Relaxed point defects in Ti (P63/mmc)

Each is one defect in a periodic cell, named by the atoms that it adds and removes. Nearby atoms may have rearranged, and its site needn't be the most stable one. Unless it was free, the lattice is the bulk crystal's, which may come from another functional.

Hf in place of one Ti atom (HfTi47), relaxed in r2SCAN:
48
Lattice="0 0 9.2752 8.8066 5.0845 0 -8.8066 5.0845 0" pbc="T T T"
Hf 0 1.695 1.159
Ti -4.401 4.235 1.159
Ti 4.401 4.235 1.159
Ti -1.475 4.273 1.159
Ti 1.475 4.273 1.159
Ti -5.837 6.768 1.159
Ti -2.936 6.779 1.159
Ti 0 6.782 1.159
Ti 2.936 6.779 1.159
Ti 5.837 6.768 1.159
Ti -1.495 9.298 1.159
Ti 1.495 9.298 1.159
Ti -2.928 3.385 3.476
Ti 0 3.426 3.508
Ti 2.928 3.385 3.476
Ti -7.307 5.914 3.508
Ti -4.39 5.927 3.482
Ti -1.47 5.946 3.482
Ti 1.47 5.946 3.482
Ti 4.39 5.927 3.482
Ti 7.307 5.914 3.508
Ti -2.946 8.465 3.482
Ti 0 8.483 3.476
Ti 2.946 8.465 3.482
Ti -2.948 1.703 5.797
Ti 0 1.695 5.797
Ti 2.948 1.703 5.797
Ti -4.407 4.239 5.797
Ti -1.481 4.244 5.797
Ti 1.481 4.244 5.797
Ti 4.407 4.239 5.797
Ti -2.936 6.779 5.797
Ti 0 6.775 5.797
Ti 2.936 6.779 5.797
Ti -1.467 9.307 5.797
Ti 1.467 9.307 5.797
Ti -2.928 3.385 8.118
Ti 0 3.426 8.086
Ti 2.928 3.385 8.118
Ti -7.307 5.914 8.086
Ti -4.39 5.927 8.112
Ti -1.47 5.946 8.112
Ti 1.47 5.946 8.112
Ti 4.39 5.927 8.112
Ti 7.307 5.914 8.086
Ti -2.946 8.465 8.112
Ti 0 8.483 8.118
Ti 2.946 8.465 8.112
